Relaxed structures from a DFT study of interstitial As in HfZrO4 (P-1)

They can include metastable forms and reference structures, such as a clean host or a free molecule. Learned potentials proposed many of the starting structures, and made any amorphous part.

A periodic cell (AsHf12O48Zr12, charge -2, net moment 1 μB), relaxed in DD-RSH-CAM:
73
Lattice="-6.0065 5.1987 -5.2178 -6.0416 -5.2094 -5.2139 -3.3502 0.0228 10.493" pbc="T T T"
O -8.599 -0.935 -7.066
Zr -10.276 0.185 -6.718
Hf -7.488 -2.45 -6.332
Hf -7.352 2.788 -6.325
O -9.111 1.732 -6.038
O -10.955 -1.288 -5.327
O -6.248 -3.959 -5.052
O -11.382 1.264 -5.059
O -6.395 1.332 -5.142
O -8.205 -1.698 -4.429
O -8.128 3.502 -4.435
Hf -9.851 -2.852 -4.076
Hf -9.81 2.397 -4.121
Zr -12.077 -0.217 -3.686
Zr -6.902 -0.239 -3.72
O -8.627 0.891 -3.399
O -10.518 -1.349 -2.706
O -5.383 3.825 -2.723
O -5.507 -1.539 -2.646
O -5.855 1.323 -2.46
O -10.928 1.358 -2.46
O -5.845 -3.96 -2.43
O -7.701 -0.913 -1.808
O -12.751 -0.796 -1.802
O -2.482 -0.838 -1.812
O -7.673 4.284 -1.789
Zr -4.201 0.234 -1.608
Zr -9.353 0.201 -1.517
Zr -14.473 0.217 -1.432
Hf -6.489 -2.418 -1.051
Hf -6.474 2.788 -1.063
O -8.179 1.709 -0.76
O -8.19 -3.513 -0.734
O -3.014 1.568 -0.581
O -10.037 -1.297 -0.111
O -4.92 -1.266 -0.097
O -10.429 1.193 0.115
O -5.394 1.285 0.153
O -12.416 -1.584 0.705
O -7.24 -1.706 0.805
O -7.215 3.472 0.836
Hf -8.937 -2.797 1.122
Hf -8.932 2.357 1.135
Zr -11.173 -0.222 1.534
Zr -6.025 -0.232 1.531
Zr -0.917 -0.22 1.54
O -7.752 -4.308 1.845
O -7.747 0.853 1.84
O -12.943 0.793 1.879
O -2.588 0.918 1.925
O -9.651 -1.35 2.478
O -4.449 -1.332 2.516
O -9.498 3.814 2.581
O -10.078 1.325 2.746
O -9.973 -3.873 2.822
O -4.931 1.328 2.775
O -6.782 -0.952 3.391
Zr -8.478 0.218 3.755
Zr -3.347 0.22 3.751
Hf -5.598 2.852 4.134
Hf -5.565 -2.41 4.207
O -7.411 1.95 4.284
O -7.313 -3.457 4.473
O -9.353 -1.321 5.056
O -3.976 -1.249 5.145
O -9.169 3.977 5.166
O -4.456 1.311 5.383
O -6.027 -2.138 6.197
As -7.364 -0.101 6.155
Hf -8.043 2.454 6.32
Hf -8.012 -2.853 6.384
Zr -4.993 -0.16 6.851
O -6.526 1.59 7.481

A periodic cell (AsHf12O48Zr12, charge -3), relaxed in DD-RSH-CAM:
73
Lattice="-6.0065 5.1987 -5.2178 -6.0416 -5.2094 -5.2139 -3.3502 0.0228 10.493" pbc="T T T"
O -8.52 -0.838 -7.051
Zr -10.229 0.267 -6.846
Hf -7.613 2.708 -6.412
Hf -7.349 -2.386 -6.326
O -9.021 1.451 -5.675
O -10.956 -1.241 -5.322
O -6.43 -3.857 -5.148
O -11.435 1.318 -5.06
O -6.206 1.263 -5.063
O -8.256 3.531 -4.47
O -8.148 -1.653 -4.448
Hf -9.819 -2.774 -4.133
Hf -9.849 2.357 -4.054
Zr -12.065 -0.213 -3.698
Zr -6.909 -0.196 -3.687
O -8.578 0.97 -3.24
O -5.393 -1.356 -2.732
O -10.465 -1.303 -2.714
O -5.51 3.705 -2.645
O -5.875 -3.854 -2.458
O -10.958 1.341 -2.44
O -5.84 1.273 -2.423
O -12.805 -0.95 -1.864
O -2.59 -0.872 -1.872
O -7.715 4.279 -1.851
O -7.688 -0.905 -1.8
Zr -14.537 0.188 -1.474
Zr -9.358 0.243 -1.469
Zr -4.26 0.236 -1.522
Hf -6.488 -2.388 -1.076
Hf -6.477 2.814 -1.062
O -8.192 -3.477 -0.766
O -3.087 1.776 -0.827
O -8.165 1.698 -0.713
O -4.941 -1.252 -0.128
O -9.963 -1.219 -0.091
O -10.497 1.328 0.168
O -5.356 1.302 0.157
O -7.241 -1.7 0.837
O -7.244 3.54 0.777
As -13.458 -0.156 0.886
O -11.907 -2.147 0.999
Hf -8.966 -2.818 1.134
Hf -8.934 2.428 1.113
Zr -0.895 -0.24 1.437
Zr -6.059 -0.182 1.522
Zr -11.062 -0.149 1.624
O -7.773 -4.323 1.831
O -2.6 0.926 1.799
O -7.716 0.946 1.854
O -9.651 3.89 2.413
O -4.517 -1.317 2.497
O -12.467 1.741 2.467
O -9.513 -1.349 2.579
O -10.097 -3.852 2.739
O -4.892 1.397 2.748
O -9.937 1.344 2.807
O -6.729 -0.753 3.42
Zr -3.325 0.226 3.682
Zr -8.452 0.259 3.797
Hf -5.633 -2.331 4.124
Hf -5.519 2.834 4.198
O -7.436 -3.247 4.277
O -7.268 1.8 4.464
O -9.47 3.879 4.955
O -4.021 -1.279 5.066
O -9.17 -1.219 5.166
O -4.385 1.204 5.304
O -6.379 -1.575 5.92
Hf -7.994 -2.799 6.343
Hf -7.961 2.456 6.333
Zr -5.162 -0.174 6.728
O -6.917 0.861 7.081

A periodic cell (AsHf12O48Zr12, net moment 1 μB), relaxed in DD-RSH-CAM:
73
Lattice="-6.0065 5.1987 -5.2178 -6.0416 -5.2094 -5.2139 -3.3502 0.0228 10.493" pbc="T T T"
O -8.56 -0.877 -7.055
Zr -10.265 0.254 -6.705
Hf -7.383 -2.385 -6.294
Hf -7.465 2.78 -6.299
O -9.049 1.608 -5.816
O -10.933 -1.262 -5.317
O -6.32 -3.918 -5.131
O -6.268 1.227 -5.058
O -11.41 1.285 -5.062
O -8.156 -1.677 -4.43
O -8.194 3.521 -4.427
Hf -9.844 -2.797 -4.108
Hf -9.846 2.377 -4.053
Zr -12.078 -0.23 -3.674
Zr -6.974 -0.214 -3.661
O -8.638 0.925 -3.282
O -5.335 3.884 -2.768
O -10.526 -1.311 -2.67
O -5.401 -1.335 -2.709
O -5.811 -3.865 -2.492
O -5.819 1.35 -2.466
O -10.966 1.348 -2.397
O -7.663 4.307 -1.883
O -7.701 -0.904 -1.782
O -2.594 -0.915 -1.841
Zr -4.251 0.232 -1.484
Zr -9.368 0.249 -1.42
Hf -6.493 -2.379 -1.054
Hf -6.455 2.856 -1.112
O -3.056 1.725 -0.767
O -8.181 -3.498 -0.732
O -8.107 1.712 -0.738
O -4.936 -1.265 -0.101
O -10.017 -1.258 -0.03
As -12.843 0.022 0.062
O -5.36 1.298 0.154
O -10.35 1.4 0.231
O -7.252 3.624 0.652
O -7.24 -1.691 0.819
O -12.382 -1.787 0.875
Hf -8.954 -2.792 1.132
Hf -8.836 2.454 1.132
Zr -6.044 -0.199 1.536
Zr -0.927 -0.215 1.472
Zr -11.002 -0.081 1.711
O -2.594 0.938 1.834
O -7.776 -4.298 1.892
O -7.702 0.949 1.893
O -12.673 1.279 2.176
O -4.476 -1.317 2.519
O -9.691 3.886 2.47
O -9.533 -1.338 2.591
O -10.156 -3.812 2.739
O -4.894 1.368 2.762
O -9.962 1.368 2.856
O -6.978 3.979 3.155
O -6.752 -0.858 3.412
Zr -8.689 -5.07 3.617
Zr -3.321 0.247 3.713
Zr -8.43 0.222 3.812
Hf -5.552 -2.311 4.173
Hf -5.554 2.802 4.164
O -7.306 -3.37 4.457
O -7.247 1.66 4.55
O -4.027 -1.194 5.11
O -9.301 3.856 5.096
O -9.173 -1.257 5.187
O -4.473 1.313 5.358
O -6.399 -1.603 5.995
Hf -8.09 -2.746 6.382
Hf -8.094 2.366 6.373
Zr -5.214 -0.167 6.735
O -6.894 0.913 7.133

A periodic cell (AsHf12O48Zr12, charge -2, net moment 1 μB), relaxed in HSE06:
73
Lattice="-6.0065 5.1987 -5.2178 -6.0416 -5.2094 -5.2139 -3.3502 0.0228 10.493" pbc="T T T"
O -8.506 -0.836 -7.014
Zr -10.24 0.229 -6.828
Hf -7.369 -2.415 -6.325
Hf -7.466 2.747 -6.335
O -9.053 1.578 -5.81
O -10.931 -1.269 -5.303
O -6.421 -3.879 -5.15
O -6.242 1.249 -5.066
O -11.431 1.271 -5.075
O -8.136 -1.72 -4.415
O -8.168 3.485 -4.407
Hf -9.832 -2.808 -4.118
Hf -9.838 2.351 -4.08
Zr -12.046 -0.239 -3.68
Zr -6.933 -0.223 -3.675
O -8.626 0.892 -3.314
O -5.387 -1.38 -2.712
O -10.455 -1.341 -2.689
O -5.463 3.67 -2.634
O -5.892 -3.871 -2.468
O -10.971 1.325 -2.453
O -5.841 1.254 -2.441
O -12.792 -0.936 -1.801
O -7.673 -0.895 -1.762
O -2.566 -0.916 -1.831
O -7.662 4.315 -1.783
Zr -14.507 0.215 -1.465
Zr -9.378 0.217 -1.468
Zr -4.258 0.191 -1.505
Hf -6.488 -2.413 -1.061
Hf -6.467 2.784 -1.048
O -8.213 -3.469 -0.78
O -8.19 1.717 -0.758
O -3.099 1.757 -0.842
O -9.988 -1.252 -0.063
O -4.918 -1.285 -0.102
O -5.369 1.267 0.148
O -10.498 1.304 0.159
O -7.207 3.47 0.829
O -7.22 -1.755 0.862
As -13.397 -0.102 0.938
O -12.034 -2.156 1.001
Hf -8.957 -2.846 1.136
Hf -8.925 2.407 1.123
Zr -6.044 -0.214 1.533
Zr -0.867 -0.233 1.499
Zr -11.033 -0.169 1.631
O -7.78 -4.368 1.818
O -7.752 0.87 1.817
O -2.614 0.877 1.797
O -12.548 1.569 2.246
O -4.476 -1.347 2.52
O -9.614 3.854 2.491
O -9.511 -1.387 2.588
O -10.11 -3.874 2.74
O -4.919 1.366 2.746
O -9.963 1.331 2.81
O -6.71 -0.771 3.436
Zr -3.334 0.206 3.7
Zr -8.451 0.223 3.783
Hf -5.609 -2.355 4.138
Hf -5.539 2.797 4.204
O -7.435 -3.243 4.266
O -7.302 1.773 4.455
O -4 -1.293 5.116
O -9.316 3.874 5.064
O -9.178 -1.226 5.173
O -4.418 1.196 5.323
O -6.388 -1.593 5.929
Hf -8.069 -2.755 6.32
Hf -7.993 2.358 6.38
Zr -5.144 -0.223 6.753
O -6.931 0.782 7.071

A periodic cell (AsHf12O48Zr12, charge -1), relaxed in r2SCAN:
73
Lattice="-6.0065 5.1987 -5.2178 -6.0416 -5.2094 -5.2139 -3.3502 0.0228 10.493" pbc="T T T"
O -8.545 -0.932 -7.017
Zr -10.269 0.165 -6.71
Hf -7.379 -2.414 -6.273
Hf -7.386 2.778 -6.342
O -9.133 1.761 -6.072
O -10.933 -1.303 -5.314
O -6.415 1.349 -5.165
O -6.281 -3.944 -5.068
O -11.395 1.264 -5.073
O -8.12 -1.73 -4.394
O -8.13 3.462 -4.42
Hf -9.836 -2.827 -4.104
Hf -9.82 2.38 -4.11
Zr -12.064 -0.223 -3.689
Zr -6.848 -0.221 -3.668
O -8.641 0.866 -3.425
O -10.469 -1.365 -2.699
O -5.373 3.819 -2.72
O -5.45 -1.591 -2.625
O -5.866 1.342 -2.451
O -10.959 1.357 -2.472
O -5.871 -3.977 -2.44
O -12.717 -0.771 -1.776
O -2.471 -0.802 -1.793
O -7.662 4.307 -1.754
O -7.639 -0.875 -1.745
Zr -14.484 0.219 -1.461
Zr -9.355 0.2 -1.512
Zr -4.23 0.215 -1.533
Hf -6.474 2.793 -1.059
Hf -6.485 -2.442 -1.041
O -8.222 -3.471 -0.779
O -8.187 1.741 -0.784
O -3.02 1.684 -0.701
O -10.017 -1.305 -0.079
O -4.9 -1.271 -0.08
O -10.455 1.209 0.112
O -5.378 1.278 0.141
O -12.414 -1.605 0.718
O -7.212 -1.77 0.858
O -7.199 3.429 0.86
Hf -8.945 -2.797 1.123
Hf -8.925 2.344 1.126
Zr -6.012 -0.238 1.546
Zr -0.949 -0.216 1.542
Zr -11.145 -0.239 1.552
O -7.807 -4.363 1.784
O -12.963 0.732 1.847
O -7.772 0.82 1.803
O -2.645 0.885 1.853
O -9.589 -1.367 2.544
O -4.427 -1.358 2.53
O -9.501 3.797 2.568
O -10.101 1.339 2.732
O -10.026 -3.859 2.801
O -4.962 1.349 2.757
O -6.74 -0.898 3.473
Zr -3.38 0.218 3.746
Zr -8.457 0.26 3.763
Hf -5.58 2.855 4.127
Hf -5.587 -2.428 4.21
O -7.422 2.007 4.243
O -7.34 -3.448 4.435
O -9.155 -1.323 5.153
O -3.993 -1.273 5.168
O -9.191 3.995 5.154
O -4.489 1.302 5.367
O -6.142 -2.132 6.184
As -7.37 0.062 6.259
Hf -8.117 2.551 6.261
Hf -8.037 -2.917 6.413
Zr -4.985 -0.194 6.822
O -6.621 1.478 7.27

A periodic cell (AsHf12O48Zr12, charge -2, net moment 1 μB), relaxed in DD-RSH-CAM:
73
Lattice="-6.0065 5.1987 -5.2178 -6.0416 -5.2094 -5.2139 -3.3502 0.0228 10.493" pbc="T T T"
O -8.504 -0.845 -7.028
Zr -10.223 0.233 -6.824
Hf -7.368 -2.417 -6.32
Hf -7.475 2.752 -6.34
O -9.041 1.563 -5.795
O -10.944 -1.27 -5.313
O -6.41 -3.87 -5.138
O -6.231 1.246 -5.056
O -11.42 1.28 -5.06
O -8.146 -1.703 -4.432
O -8.186 3.505 -4.433
Hf -9.829 -2.807 -4.117
Hf -9.834 2.352 -4.078
Zr -12.05 -0.238 -3.682
Zr -6.941 -0.224 -3.674
O -8.612 0.913 -3.293
O -5.402 -1.378 -2.719
O -10.471 -1.336 -2.7
O -5.488 3.665 -2.653
O -5.877 -3.883 -2.457
O -5.827 1.243 -2.43
O -10.955 1.324 -2.441
O -12.808 -0.955 -1.82
O -7.691 -0.919 -1.786
O -2.576 -0.927 -1.849
O -7.684 4.293 -1.81
Zr -14.502 0.216 -1.462
Zr -9.371 0.217 -1.466
Zr -4.253 0.19 -1.5
Hf -6.491 -2.416 -1.062
Hf -6.47 2.787 -1.055
O -8.197 -3.493 -0.759
O -3.088 1.741 -0.823
O -8.171 1.693 -0.737
O -10 -1.254 -0.072
O -4.933 -1.283 -0.112
O -10.477 1.306 0.168
O -5.359 1.271 0.158
O -7.233 -1.733 0.839
O -7.221 3.497 0.801
As -13.382 -0.108 0.937
O -12.052 -2.15 0.982
Hf -8.95 -2.849 1.137
Hf -8.918 2.409 1.121
Zr -6.052 -0.212 1.531
Zr -0.877 -0.234 1.494
Zr -11.014 -0.166 1.634
O -7.765 -4.35 1.841
O -7.736 0.895 1.84
O -2.603 0.895 1.816
O -12.556 1.579 2.262
O -4.492 -1.343 2.509
O -9.63 3.854 2.477
O -9.516 -1.392 2.583
O -10.097 -3.877 2.747
O -9.956 1.327 2.817
O -4.904 1.363 2.756
O -6.726 -0.79 3.416
Zr -3.331 0.208 3.701
Zr -8.449 0.223 3.783
Hf -5.612 -2.351 4.136
Hf -5.548 2.795 4.203
O -7.429 -3.25 4.286
O -7.296 1.749 4.47
O -9.337 3.884 5.05
O -4.012 -1.291 5.106
O -9.187 -1.225 5.169
O -4.407 1.2 5.333
O -6.39 -1.581 5.92
Hf -8.061 -2.747 6.325
Hf -7.996 2.346 6.384
Zr -5.148 -0.22 6.753
O -6.919 0.795 7.093
